Relaxed point defects in NbSbFe (F-43m)

Each is one defect in a periodic cell, named by the atoms that it adds and removes. Nearby atoms may have rearranged, and its site needn't be the most stable one. Unless it was free, the lattice is the bulk crystal's, which may come from another functional.

Nb in place of one Fe atom (Fe15Nb17Sb16, charge +4, atomic moments summing to 3.2 μB), loosely relaxed in r2SCAN:
48
Lattice="-5.9247 5.9247 -5.9247 5.9247 5.9247 -5.9247 -5.9247 -5.9247 -5.9247" pbc="T T T"
Sb -5.94 5.898 -14.788
Nb -2.949 5.9 -14.789
Fe -4.43 4.439 -13.335
Nb -8.667 3.033 -11.923
Sb -2.969 -0.006 -11.821
Sb -5.868 2.954 -11.843
Nb -3.032 2.95 -11.849
Nb -5.916 5.912 -11.846
Sb -2.964 5.926 -11.845
Nb -2.946 8.881 -11.842
Nb 1.293 1.673 -10.551
Fe -4.437 1.473 -10.368
Fe -7.358 4.442 -10.375
Fe -4.434 7.394 -10.374
Fe -1.489 10.316 -10.373
Fe -1.498 4.459 -10.336
Sb -5.925 0.009 -8.9
Nb -2.966 -0.013 -8.877
Sb -2.974 2.931 -8.884
Sb -8.855 2.965 -8.857
Nb -5.907 2.957 -8.882
Sb -5.893 5.918 -8.903
Nb -2.946 5.912 -8.868
Sb 0.035 5.936 -8.884
Sb -2.956 8.857 -8.899
Nb 0.007 8.877 -8.882
Nb -0.071 3.026 -8.675
Fe -4.417 -1.459 -7.44
Fe -7.393 1.469 -7.396
Fe -1.491 1.477 -7.359
Fe -4.451 4.399 -7.417
Fe 1.477 4.45 -7.361
Fe -1.438 7.404 -7.415
Sb -6.151 -2.75 -6.158
Nb -5.994 5.727 -5.996
Sb -2.956 0.006 -5.895
Nb -5.91 0.067 -5.924
Sb -5.908 2.917 -5.915
Sb 0.018 2.949 -5.876
Nb -2.949 2.951 -5.921
Sb -2.936 5.898 -5.925
Nb 0.018 5.915 -5.924
Fe -4.439 1.478 -4.445
Fe -1.469 4.426 -4.44
Nb -2.941 -0.022 -2.953
Sb -2.97 2.955 -2.972
Nb 0.007 2.956 -3.04
Fe -1.509 1.441 -1.52

Nb in place of one Sb atom (Fe16Nb17Sb15, charge +2), loosely relaxed in r2SCAN:
48
Lattice="-5.9247 5.9247 -5.9247 5.9247 5.9247 -5.9247 -5.9247 -5.9247 -5.9247" pbc="T T T"
Fe -7.385 4.45 -16.291
Sb -5.928 5.918 -14.781
Nb -2.965 5.881 -14.8
Fe -1.574 7.466 -13.397
Fe -1.461 1.467 -13.308
Fe -4.451 4.439 -13.314
Nb -5.911 5.933 -11.855
Nb -11.83 -0.004 -11.842
Sb -8.868 -0.001 -11.834
Nb -5.909 -0.001 -11.839
Nb -2.969 2.947 -11.837
Sb -5.933 2.962 -11.836
Sb -0.002 2.979 -11.838
Sb -2.964 5.924 -11.841
Nb 0.014 5.907 -11.827
Nb -2.959 8.883 -11.829
Sb -0.007 8.874 -11.842
Fe -4.466 1.458 -10.378
Fe -1.504 4.437 -10.36
Fe -4.456 7.389 -10.368
Fe 1.468 7.391 -10.372
Fe 1.526 1.549 -10.285
Sb -5.934 -0.001 -8.872
Nb -2.97 -0.004 -8.885
Nb 2.884 2.935 -8.891
Nb -5.948 2.958 -8.88
Sb -3.013 2.96 -8.872
Nb -0.107 2.955 -8.878
Sb -5.931 5.916 -8.884
Nb -2.971 5.924 -8.872
Sb 0 5.917 -8.893
Nb 2.966 5.921 -8.877
Sb -2.96 8.882 -8.883
Nb 0.003 8.878 -8.881
Sb 2.965 8.868 -8.873
Fe 1.526 4.352 -7.481
Fe -4.453 -1.477 -7.396
Fe -1.503 1.476 -7.398
Fe -4.469 4.455 -7.38
Fe -1.462 7.391 -7.399
Nb -2.965 -2.966 -5.944
Sb -2.963 -0.009 -5.908
Sb -0.002 2.942 -5.912
Nb -2.973 2.96 -5.908
Sb 2.972 5.912 -5.918
Fe -1.572 -1.561 -4.371
Fe -1.464 4.435 -4.441
Nb 0.002 2.953 -2.953

Nb in place of one Sb atom (Fe16Nb17Sb15, charge -2, atomic moments summing to 2.1 μB), relaxed in r2SCAN:
48
Lattice="-5.9247 5.9247 -5.9247 5.9247 5.9247 -5.9247 -5.9247 -5.9247 -5.9247" pbc="T T T"
Fe -4.454 4.445 -13.327
Sb -5.926 2.971 -11.851
Nb -2.964 2.963 -11.851
Nb -5.898 5.947 -11.875
Sb -2.951 5.928 -11.856
Sb -8.901 0.004 -11.849
Nb -5.951 0.02 -11.834
Fe -4.439 1.475 -10.38
Fe 1.475 1.483 -10.37
Fe -7.403 4.441 -10.369
Fe -1.488 4.449 -10.379
Nb -8.889 0.032 -8.892
Sb -5.927 0.002 -8.883
Nb -2.965 0.004 -8.892
Sb -0.004 -0.001 -8.898
Nb -5.948 2.962 -8.891
Sb -2.964 2.963 -8.891
Nb 0.021 2.962 -8.892
Nb -2.962 5.919 -8.892
Sb 0 5.923 -8.883
Nb -0.001 8.886 -8.891
Fe -4.454 -1.472 -7.41
Fe -7.403 1.485 -7.413
Fe -1.488 1.476 -7.406
Fe -4.438 4.448 -7.406
Fe 1.479 4.438 -7.416
Fe -1.472 7.396 -7.41
Nb 2.962 2.962 -5.957
Nb 5.895 5.903 -5.951
Sb -5.928 -2.969 -5.928
Nb -2.964 -2.963 -5.896
Nb -5.899 -0.02 -5.908
Sb -2.95 -0.003 -5.925
Sb -5.924 2.956 -5.926
Nb -2.963 2.962 -5.935
Sb -0.001 2.971 -5.929
Sb 2.948 5.922 -5.931
Fe -4.453 1.478 -4.457
Fe 1.472 1.473 -4.452
Fe -1.472 4.445 -4.458
Fe 4.451 4.452 -4.452
Nb -2.963 -2.962 -2.965
Nb -2.963 -0.03 -2.968
Sb 0.002 0.002 -2.973
Sb -2.964 2.964 -2.966
Nb -0.002 2.963 -2.967
Sb 2.961 2.963 -2.964
Fe -1.474 1.479 -1.478

Nb in place of one Sb atom (Fe16Nb17Sb15, charge -4), relaxed in r2SCAN:
48
Lattice="-5.9247 5.9247 -5.9247 5.9247 5.9247 -5.9247 -5.9247 -5.9247 -5.9247" pbc="T T T"
Fe -4.451 4.442 -13.328
Sb -5.923 2.968 -11.853
Nb -5.906 5.938 -11.866
Sb -2.951 5.925 -11.852
Nb -2.962 8.884 -11.936
Sb -8.903 0.004 -11.85
Nb -5.945 0.011 -11.844
Nb -2.964 2.961 -11.849
Fe 1.431 1.444 -10.409
Fe -4.434 1.477 -10.377
Fe -1.495 4.444 -10.374
Fe -7.357 4.488 -10.416
Sb -5.923 -0.003 -8.887
Nb -2.965 0.006 -8.894
Sb -0.005 -0.002 -8.895
Nb -8.885 0.086 -8.89
Nb -8.885 2.963 -8.888
Nb -5.993 2.957 -8.892
Sb -2.966 2.962 -8.891
Nb 0.06 2.967 -8.891
Nb -2.962 5.916 -8.891
Sb -0.004 5.928 -8.888
Nb 0 8.886 -8.89
Fe -7.4 -4.444 -7.404
Fe -4.45 -1.475 -7.414
Fe -7.35 1.435 -7.363
Fe -1.494 1.481 -7.41
Fe -4.434 4.446 -7.408
Fe 1.426 4.484 -7.371
Fe -1.475 7.399 -7.412
Sb -5.929 -2.966 -5.93
Nb -5.907 -0.011 -5.918
Sb -2.951 0.001 -5.929
Sb -5.92 2.959 -5.922
Nb -2.961 2.964 -5.938
Sb -0.003 2.966 -5.924
Sb 2.949 5.923 -5.931
Nb 5.901 5.913 -5.942
Nb -2.963 -2.96 -5.841
Fe -4.451 1.48 -4.456
Fe 1.473 1.472 -4.451
Fe -1.475 4.444 -4.457
Fe 4.451 4.452 -4.451
Nb -2.966 -0.084 -2.971
Sb 0.003 0.003 -2.97
Sb -2.963 2.964 -2.967
Nb -0.001 2.963 -2.968
Sb 2.962 2.962 -2.967

Nb in place of one Sb atom (Fe16Nb17Sb15, charge -3, atomic moments summing to 1.1 μB), relaxed in r2SCAN:
48
Lattice="-5.9247 5.9247 -5.9247 5.9247 5.9247 -5.9247 -5.9247 -5.9247 -5.9247" pbc="T T T"
Fe -4.45 4.444 -13.328
Sb -5.925 2.967 -11.855
Nb -2.964 2.962 -11.851
Nb -5.898 5.939 -11.867
Sb -2.947 5.929 -11.856
Sb -8.905 0.005 -11.848
Nb -5.951 0.012 -11.843
Fe -4.434 1.474 -10.381
Fe 1.441 1.471 -10.38
Fe -1.494 4.449 -10.38
Fe -7.367 4.456 -10.382
Fe -4.45 7.397 -10.377
Sb -5.925 -0.003 -8.889
Nb -2.965 0.003 -8.892
Sb -0.004 -0.003 -8.894
Nb -8.885 0.064 -8.892
Nb -5.948 2.96 -8.891
Sb -2.965 2.963 -8.89
Nb 0.02 2.965 -8.89
Nb -2.962 5.921 -8.892
Sb -0.002 5.929 -8.889
Nb -0.001 8.886 -8.891
Fe -4.449 -1.474 -7.411
Fe -7.364 1.467 -7.398
Fe -1.493 1.475 -7.405
Fe -4.433 4.45 -7.405
Fe 1.438 4.455 -7.401
Fe -1.477 7.398 -7.411
Nb 2.961 2.961 -5.992
Sb -5.927 -2.966 -5.931
Nb -2.963 -2.962 -5.859
Nb -5.9 -0.013 -5.917
Sb -2.946 -0.004 -5.924
Sb -5.923 2.959 -5.924
Nb -2.962 2.963 -5.934
Sb -0.002 2.967 -5.924
Sb 2.944 5.92 -5.933
Nb 5.894 5.91 -5.943
Fe -4.449 1.479 -4.458
Fe -1.477 4.444 -4.458
Fe 4.448 4.452 -4.453
Nb -2.962 -2.962 -2.963
Nb -2.965 -0.061 -2.969
Sb 0.002 0.005 -2.969
Sb -2.963 2.964 -2.966
Nb -0.001 2.963 -2.967
Sb 2.961 2.963 -2.966
Fe -1.477 1.479 -1.478

Fe in place of one Nb atom (Fe17Nb15Sb16, charge -1, atomic moments summing to 2 μB), loosely relaxed in r2SCAN:
48
Lattice="-5.9247 5.9247 -5.9247 5.9247 5.9247 -5.9247 -5.9247 -5.9247 -5.9247" pbc="T T T"
Sb -5.933 5.915 -14.858
Fe -4.455 4.434 -13.345
Nb -2.969 2.947 -11.852
Sb -5.937 2.955 -11.858
Sb -2.973 5.917 -11.857
Fe 0.018 0.026 -11.818
Fe -10.35 1.495 -10.354
Fe -4.453 1.472 -10.38
Fe -1.49 4.43 -10.381
Nb -8.898 -0.007 -8.9
Sb -5.936 -0.009 -8.894
Nb -2.97 -0.002 -8.904
Sb -2.967 2.95 -8.898
Nb -5.949 2.953 -8.897
Nb -0.013 2.955 -8.896
Sb 2.953 2.958 -8.888
Sb -5.927 5.916 -8.863
Nb -2.972 5.923 -8.894
Sb -0.009 5.917 -8.896
Nb 2.957 5.906 -8.891
Sb -2.966 8.882 -8.888
Nb 0.004 8.879 -8.899
Fe -4.455 -1.493 -7.417
Fe -7.414 1.477 -7.414
Fe -1.49 1.469 -7.421
Fe -4.449 4.427 -7.426
Fe 1.471 4.438 -7.412
Fe -1.491 7.391 -7.413
Sb -5.932 -3.011 -5.933
Nb -2.977 -2.977 -5.928
Nb -5.934 -0.011 -5.935
Sb -2.972 -0.009 -5.933
Nb -0.009 -0.009 -5.938
Sb -5.926 2.986 -5.935
Nb -2.972 2.956 -5.927
Sb -0.009 2.952 -5.931
Nb 2.96 2.961 -5.94
Sb -3.015 5.918 -5.933
Nb -0.015 5.916 -5.935
Sb 2.977 5.919 -5.932
Fe -4.45 1.481 -4.451
Fe -1.492 4.438 -4.46
Fe 4.423 4.425 -4.466
Fe -1.49 -1.488 -4.448
Fe 1.476 1.476 -4.444
Sb -2.968 2.96 -2.968
Nb 0.004 2.952 -2.971
Fe -1.5 1.461 -1.502

Fe in place of one Nb atom (Fe17Nb15Sb16, charge -3), loosely relaxed in r2SCAN:
48
Lattice="-5.9247 5.9247 -5.9247 5.9247 5.9247 -5.9247 -5.9247 -5.9247 -5.9247" pbc="T T T"
Sb -5.929 5.918 -14.946
Fe -4.458 4.446 -13.35
Nb -2.953 2.938 -11.888
Sb -5.921 2.951 -11.856
Nb -5.921 5.912 -11.879
Sb -2.96 5.905 -11.854
Nb -8.874 2.941 -11.825
Nb -2.959 8.862 -11.825
Fe -4.456 1.452 -10.388
Fe -7.395 4.442 -10.372
Fe -1.472 4.429 -10.383
Fe -4.458 7.378 -10.373
Fe -10.3 1.522 -10.308
Fe -1.54 10.293 -10.31
Nb -8.901 0.021 -8.904
Sb -5.932 -0.02 -8.885
Nb -2.959 -0.04 -8.88
Nb -5.904 2.935 -8.889
Sb -2.939 2.919 -8.931
Nb 0.021 2.947 -8.876
Sb 2.988 2.99 -8.858
Nb -2.951 5.884 -8.884
Sb 0.003 5.916 -8.889
Sb -3.003 8.844 -8.859
Nb -0.033 8.886 -8.904
Sb -5.901 5.884 -8.833
Fe -4.377 4.37 -7.464
Fe -4.456 -1.495 -7.397
Fe -7.392 1.489 -7.394
Fe -1.469 1.456 -7.43
Fe 1.472 4.444 -7.394
Fe -1.502 7.375 -7.392
Fe 5.727 6.086 -6.096
Nb -2.976 2.963 -5.964
Sb -5.899 -3.026 -5.899
Nb -5.922 0.016 -5.928
Sb -2.96 -0.011 -5.922
Sb -0.007 2.949 -5.919
Sb -5.929 3.088 -5.932
Sb -3.106 5.913 -5.927
Nb -0.038 5.914 -5.929
Sb 2.996 5.883 -5.9
Fe -4.459 1.481 -4.466
Fe -1.497 4.445 -4.463
Nb -2.955 0.024 -2.959
Nb -0.036 2.94 -2.958
Sb -2.998 2.983 -2.997
Fe -1.544 1.524 -1.546

Fe in place of one Nb atom (Fe17Nb15Sb16, charge -2, atomic moments summing to 3 μB), loosely relaxed in r2SCAN:
48
Lattice="-5.9247 5.9247 -5.9247 5.9247 5.9247 -5.9247 -5.9247 -5.9247 -5.9247" pbc="T T T"
Fe -4.459 4.44 -13.346
Nb -2.963 2.945 -11.873
Sb -5.934 2.956 -11.858
Nb -5.933 5.915 -11.869
Sb -2.97 5.915 -11.858
Fe -0.021 0.007 -11.805
Nb -2.965 8.882 -11.84
Fe -4.45 1.467 -10.388
Fe -7.406 4.441 -10.372
Fe -1.483 4.427 -10.386
Fe -4.457 7.391 -10.372
Fe -10.317 1.512 -10.337
Sb -0.008 -0.008 -8.957
Nb -8.898 0.007 -8.898
Sb -5.933 -0.008 -8.893
Nb -2.966 -0.024 -8.902
Sb -2.952 2.936 -8.911
Nb -5.929 2.957 -8.896
Nb 0.009 2.952 -8.898
Sb 2.972 2.974 -8.87
Nb -2.97 5.913 -8.898
Sb -0.007 5.917 -8.898
Nb -0.022 8.882 -8.897
Sb 2.936 8.898 -8.909
Fe -4.424 4.427 -7.451
Fe -4.462 -1.496 -7.408
Fe -7.405 1.479 -7.408
Fe -1.482 1.468 -7.422
Fe 1.474 4.447 -7.405
Fe -1.491 7.385 -7.406
Sb -5.934 -3.037 -5.934
Nb -2.975 -2.974 -5.916
Nb -5.933 -0.01 -5.935
Sb -2.971 -0.009 -5.934
Sb -5.93 3.022 -5.931
Nb -2.974 2.957 -5.945
Sb -0.007 2.952 -5.933
Sb -3.02 5.917 -5.931
Nb -0.007 5.916 -5.934
Sb 3.01 5.918 -5.931
Fe -4.455 1.482 -4.463
Fe -1.493 4.44 -4.464
Fe 4.378 4.388 -4.409
Nb -2.968 0.001 -2.971
Nb -0.014 2.952 -2.971
Sb -0.008 -0.007 -2.927
Sb 2.936 2.937 -2.946
Fe -1.526 1.492 -1.541

Fe in place of one Sb atom (Fe17Nb16Sb15, charge +1, atomic moments summing to 2.3 μB), relaxed in r2SCAN:
48
Lattice="-5.9247 5.9247 -5.9247 5.9247 5.9247 -5.9247 -5.9247 -5.9247 -5.9247" pbc="T T T"
Fe -4.455 4.448 -13.324
Nb -2.964 2.962 -11.853
Sb -2.972 5.933 -11.86
Sb -8.88 0.009 -11.843
Sb -5.931 2.951 -11.848
Fe -1.47 -1.468 -10.379
Fe -4.444 1.467 -10.387
Fe -1.483 4.456 -10.386
Fe 1.557 1.565 -10.288
Fe -7.487 4.36 -10.287
Nb -8.89 0.023 -8.89
Sb -5.931 0.005 -8.901
Nb -2.964 0.002 -8.891
Sb 0.001 0.003 -8.876
Nb -5.936 2.964 -8.891
Sb -2.964 2.963 -8.891
Nb 0.007 2.96 -8.893
Nb -2.963 5.921 -8.891
Sb 0.005 5.919 -8.901
Nb -0.001 8.886 -8.891
Fe -7.488 1.568 -7.495
Fe 1.566 4.352 -7.501
Fe -7.396 -4.448 -7.398
Fe -4.455 -1.469 -7.407
Fe -1.483 1.469 -7.399
Fe -4.443 4.454 -7.4
Fe -1.47 7.392 -7.406
Nb -5.917 -5.914 -5.919
Nb -2.965 -2.962 -5.906
Sb -5.923 -2.948 -5.925
Nb -5.934 0.009 -5.938
Sb -2.972 -0.007 -5.92
Nb -0.009 -0.009 -5.92
Sb -5.929 2.975 -5.931
Nb -2.963 2.962 -5.934
Sb 0.005 2.952 -5.934
Nb 2.963 2.962 -5.949
Nb 0.007 5.917 -5.937
Sb 2.969 5.916 -5.937
Fe -4.457 1.476 -4.462
Fe 1.467 1.468 -4.455
Fe -1.469 4.449 -4.463
Fe -2.964 -2.961 -2.968
Nb -2.962 -0.019 -2.967
Sb -0.004 -0.002 -2.951
Sb -2.963 2.964 -2.967
Nb -0.001 2.963 -2.968
Sb 2.962 2.963 -2.966

Fe in place of one Sb atom (Fe17Nb16Sb15, charge -1, atomic moments summing to 4.2 μB), relaxed in r2SCAN:
48
Lattice="-5.9247 5.9247 -5.9247 5.9247 5.9247 -5.9247 -5.9247 -5.9247 -5.9247" pbc="T T T"
Fe -4.424 7.424 -16.256
Sb -2.976 2.954 -14.802
Nb -2.973 5.981 -14.819
Fe -1.485 1.467 -13.314
Fe -4.465 4.441 -13.314
Sb -2.971 5.932 -11.854
Nb -5.95 0.006 -11.828
Sb -2.978 -0.004 -11.836
Nb -8.894 2.94 -11.769
Sb -5.933 2.949 -11.841
Nb -2.968 2.965 -11.843
Sb -0.008 2.953 -11.839
Nb -0.004 5.914 -11.84
Sb -0.01 8.887 -11.839
Fe -1.484 -1.48 -10.367
Fe -4.443 1.473 -10.362
Fe -1.487 4.456 -10.382
Fe 1.458 7.391 -10.372
Fe -7.441 4.381 -10.304
Nb -5.939 -2.97 -8.878
Sb -2.976 -2.97 -8.874
Sb -5.935 -0.006 -8.884
Nb -2.97 -0.008 -8.869
Sb -0.011 -0.009 -8.877
Nb -5.934 2.957 -8.881
Sb -2.939 2.955 -8.878
Nb 0.07 2.951 -8.88
Fe 2.932 2.957 -8.878
Nb -2.968 5.916 -8.889
Sb -0.006 5.914 -8.876
Nb 2.954 5.852 -8.865
Nb -0.014 8.877 -8.88
Fe -7.445 1.533 -7.458
Fe -4.467 -1.478 -7.392
Fe -1.488 1.455 -7.379
Fe -4.443 4.435 -7.399
Fe 1.505 4.405 -7.427
Fe -1.482 7.386 -7.394
Nb 2.951 2.969 -5.979
Sb -2.97 -0.02 -5.902
Nb -0.003 -0.004 -5.919
Nb -2.969 2.945 -5.918
Sb -0.009 2.956 -5.914
Sb -2.978 5.914 -5.919
Nb 5.901 5.905 -5.927
Fe 1.458 1.463 -4.442
Fe -1.484 4.44 -4.446
Sb -0.008 -0.006 -2.945

Fe in place of one Sb atom (Fe17Nb16Sb15, charge -3), loosely relaxed in r2SCAN:
48
Lattice="-5.9247 5.9247 -5.9247 5.9247 5.9247 -5.9247 -5.9247 -5.9247 -5.9247" pbc="T T T"
Nb -5.924 2.968 -14.813
Sb -5.907 5.939 -14.824
Nb -2.932 6.054 -14.78
Fe -4.449 4.453 -13.323
Nb -5.952 0.015 -11.857
Nb -5.921 5.917 -11.863
Sb -8.9 0.003 -11.838
Sb -2.979 -0.001 -11.842
Sb -5.925 2.963 -11.846
Nb -2.964 2.963 -11.848
Sb -0.001 2.964 -11.847
Sb -2.948 5.928 -11.84
Sb -0.003 8.881 -11.839
Fe -4.442 1.48 -10.375
Fe -7.442 4.397 -10.363
Fe -1.486 4.443 -10.372
Sb -5.91 -0.015 -8.897
Nb -2.956 0.005 -8.889
Nb -6.048 2.941 -8.862
Sb -2.968 2.962 -8.881
Nb 0.109 2.989 -8.861
Nb 2.935 5.784 -8.856
Nb -2.97 5.918 -8.888
Sb -0.015 5.941 -8.896
Fe -4.438 -1.484 -7.424
Fe -7.351 1.428 -7.387
Fe -1.476 1.475 -7.401
Fe -4.454 4.449 -7.4
Fe 1.419 4.496 -7.383
Fe -1.487 7.409 -7.422
Fe 4.449 7.393 -7.395
Nb 2.961 2.964 -6.149
Nb -2.959 -2.958 -5.877
Nb -5.901 -0.017 -5.932
Sb -2.951 0 -5.914
Nb -2.962 2.963 -5.932
Sb 0.001 2.968 -5.915
Fe -4.448 1.477 -4.451
Fe 1.459 1.459 -4.47
Fe -1.479 4.445 -4.451
Fe 4.464 4.467 -4.471
Fe -4.4 -4.386 -4.426
Fe -2.967 -2.966 -3.01
Sb -0.019 -0.011 -2.975
Sb -2.963 2.961 -2.961
Nb -0.001 2.956 -2.964
Sb 2.963 2.962 -3.019
Nb -0.004 0.007 -0.01

Fe in place of one Sb atom (Fe17Nb16Sb15, charge +2, atomic moments summing to 1.1 μB), relaxed in r2SCAN:
48
Lattice="-5.9247 5.9247 -5.9247 5.9247 5.9247 -5.9247 -5.9247 -5.9247 -5.9247" pbc="T T T"
Fe -4.454 4.452 -13.321
Nb -2.964 2.962 -11.852
Sb -2.963 5.934 -11.864
Nb -2.962 8.885 -11.874
Sb -8.888 0.01 -11.842
Nb -0.001 0.006 -11.849
Sb -5.932 2.956 -11.846
Nb -5.927 5.921 -11.849
Fe -4.443 1.464 -10.391
Fe -1.485 4.46 -10.389
Fe -4.452 7.389 -10.384
Fe 1.569 1.579 -10.275
Fe -7.505 4.343 -10.268
Nb -8.889 0.028 -8.892
Sb -5.931 0.007 -8.897
Nb -2.963 0.004 -8.892
Sb 0.002 0.003 -8.88
Fe -8.888 2.957 -8.895
Nb -5.934 2.964 -8.889
Sb -2.964 2.961 -8.892
Nb 0.007 2.959 -8.893
Nb -2.963 5.92 -8.892
Sb 0.006 5.919 -8.897
Nb -0.001 8.886 -8.889
Fe -7.501 1.585 -7.51
Fe 1.584 4.338 -7.517
Fe -4.454 -1.467 -7.403
Fe -1.485 1.467 -7.396
Fe -4.441 4.458 -7.398
Fe -1.474 7.391 -7.402
Fe 4.45 7.397 -7.397
Sb -5.923 -2.952 -5.925
Nb -2.964 -2.964 -5.903
Nb -5.927 0.005 -5.933
Sb -2.964 -0.012 -5.918
Sb -5.93 2.972 -5.93
Nb -2.963 2.962 -5.934
Sb 0.007 2.956 -5.933
Nb -0.001 5.922 -5.933
Sb 2.962 5.913 -5.938
Fe -4.452 1.471 -4.464
Fe -1.472 4.454 -4.464
Fe 4.452 4.459 -4.458
Nb -2.962 -0.018 -2.968
Sb -0.005 -0.002 -2.956
Sb -2.964 2.967 -2.966
Nb -0.001 2.962 -2.966
Sb 2.961 2.964 -2.965

Fe in place of one Sb atom (Fe17Nb16Sb15, charge -2, atomic moments summing to 3.2 μB), relaxed in r2SCAN:
48
Lattice="-5.9247 5.9247 -5.9247 5.9247 5.9247 -5.9247 -5.9247 -5.9247 -5.9247" pbc="T T T"
Sb -5.927 5.918 -14.806
Nb -2.965 6.033 -14.806
Fe -4.446 4.449 -13.327
Nb -2.96 8.875 -11.962
Sb -5.929 2.965 -11.851
Nb -2.967 2.954 -11.854
Nb -5.903 5.932 -11.86
Sb -8.895 0.012 -11.84
Sb -2.948 5.923 -11.85
Fe -4.442 1.462 -10.393
Fe -7.393 4.443 -10.36
Fe -1.493 4.442 -10.375
Fe -4.442 7.4 -10.382
Fe -1.474 10.373 -10.382
Fe 1.457 1.504 -10.343
Sb -8.882 -2.957 -8.891
Sb -5.928 0 -8.892
Nb -2.967 0 -8.9
Fe -8.867 2.96 -8.894
Nb -6.008 2.964 -8.888
Sb -2.992 2.962 -8.89
Nb 0.009 2.959 -8.894
Nb -2.963 5.924 -8.884
Sb 0.001 5.929 -8.902
Sb -2.957 8.887 -8.886
Nb 0.004 8.885 -8.889
Fe -4.445 -1.474 -7.406
Fe -7.392 1.485 -7.415
Fe -1.492 1.48 -7.412
Fe 1.464 4.416 -7.444
Fe -4.442 4.46 -7.394
Fe -1.472 7.397 -7.404
Sb -5.926 -2.956 -5.933
Nb -5.905 -0.008 -5.924
Sb -2.948 0.002 -5.93
Sb -5.924 2.961 -5.924
Nb -2.963 2.97 -5.932
Sb 0.003 2.954 -5.926
Nb -0.005 5.922 -5.934
Sb 2.957 5.912 -5.939
Nb 5.913 5.925 -5.928
Nb -2.967 -2.951 -5.808
Fe -4.442 1.477 -4.456
Fe -1.472 4.449 -4.46
Nb -2.962 -0.095 -2.979
Sb 0.003 0.007 -2.965
Nb 0.005 2.965 -2.969
Fe -1.475 1.475 -1.481

Fe in place of one Sb atom (Fe17Nb16Sb15, charge -4, atomic moments summing to 3 μB), relaxed in r2SCAN:
48
Lattice="-5.9247 5.9247 -5.9247 5.9247 5.9247 -5.9247 -5.9247 -5.9247 -5.9247" pbc="T T T"
Fe -4.451 4.446 -13.329
Sb -5.925 2.968 -11.854
Nb -5.91 5.934 -11.863
Sb -2.953 5.926 -11.852
Sb -8.9 0.002 -11.849
Nb -5.941 0.008 -11.846
Nb -2.963 2.962 -11.849
Fe -4.444 1.475 -10.38
Fe 1.446 1.454 -10.398
Fe -1.484 4.448 -10.377
Fe -7.372 4.473 -10.4
Sb -5.926 -0.002 -8.887
Nb -2.964 0.007 -8.892
Sb -0.002 -0.003 -8.895
Nb -8.886 0.143 -8.891
Nb -6.062 2.96 -8.892
Sb -2.966 2.962 -8.891
Nb 0.132 2.964 -8.89
Nb -2.962 5.917 -8.891
Sb -0.001 5.928 -8.887
Nb 0 8.886 -8.892
Fe -4.451 -1.474 -7.41
Fe -7.371 1.452 -7.379
Fe -1.483 1.477 -7.407
Fe -4.444 4.449 -7.406
Fe 1.445 4.471 -7.382
Fe -1.475 7.398 -7.41
Nb 2.961 2.962 -6.073
Sb -5.926 -2.966 -5.929
Nb -5.912 -0.008 -5.921
Sb -2.953 0 -5.926
Sb -5.924 2.96 -5.923
Nb -2.963 2.963 -5.937
Sb -0.001 2.966 -5.924
Sb 2.95 5.924 -5.928
Nb 5.907 5.916 -5.939
Nb -2.963 -2.962 -5.786
Fe -4.452 1.478 -4.457
Fe 1.472 1.472 -4.453
Fe -1.475 4.445 -4.457
Fe 4.451 4.452 -4.454
Fe -2.961 -2.962 -2.969
Nb -2.965 -0.143 -2.968
Sb 0.001 0.005 -2.97
Sb -2.963 2.962 -2.966
Nb -0.001 2.963 -2.967
Sb 2.962 2.963 -2.968
Fe -1.475 1.477 -1.478

Sb in place of one Fe atom (Fe15Nb16Sb17, charge +1, atomic moments summing to 1.9 μB), loosely relaxed in r2SCAN:
48
Lattice="-5.9247 5.9247 -5.9247 5.9247 5.9247 -5.9247 -5.9247 -5.9247 -5.9247" pbc="T T T"
Nb -2.934 5.855 -14.759
Sb -6.063 5.752 -14.725
Fe -4.437 4.401 -13.309
Nb -3.022 2.948 -11.873
Sb -2.962 5.916 -11.854
Sb -5.932 2.937 -11.85
Nb -5.913 5.909 -11.829
Nb -2.957 8.868 -11.794
Fe -4.447 1.458 -10.384
Fe -7.366 4.471 -10.383
Fe -1.496 4.454 -10.375
Fe -4.442 7.378 -10.374
Fe -1.532 10.306 -10.38
Sb 1.486 1.688 -10.251
Sb -5.943 -0.009 -8.903
Nb -3.019 -0.031 -8.899
Nb -5.844 2.95 -8.896
Sb -2.967 2.925 -8.92
Sb -5.91 5.921 -8.876
Nb -2.956 5.901 -8.921
Sb 0.017 5.953 -8.914
Nb -0.018 8.831 -8.889
Sb -2.982 8.854 -8.891
Nb -0.14 3.14 -8.717
Sb -8.652 3.156 -8.685
Fe -4.439 -1.465 -7.44
Fe -7.366 1.467 -7.378
Fe -1.492 1.475 -7.402
Fe -4.435 4.4 -7.449
Fe 1.47 4.462 -7.391
Fe -1.461 7.387 -7.441
Sb -6.092 -2.851 -6.108
Nb -2.886 -2.853 -6.034
Sb -2.88 5.811 -6.021
Nb -5.915 0.032 -5.936
Sb -2.96 0.011 -5.929
Nb -2.952 2.927 -5.948
Sb 0.019 2.93 -5.901
Sb -5.909 2.973 -5.922
Nb -5.922 5.895 -5.942
Nb 0.027 5.901 -5.941
Sb 2.981 5.913 -5.932
Fe -4.44 1.479 -4.465
Fe -1.452 4.397 -4.461
Nb -2.957 0.057 -2.979
Nb -0.012 2.95 -3.023
Sb -2.981 2.967 -2.99
Fe -1.523 1.472 -1.535
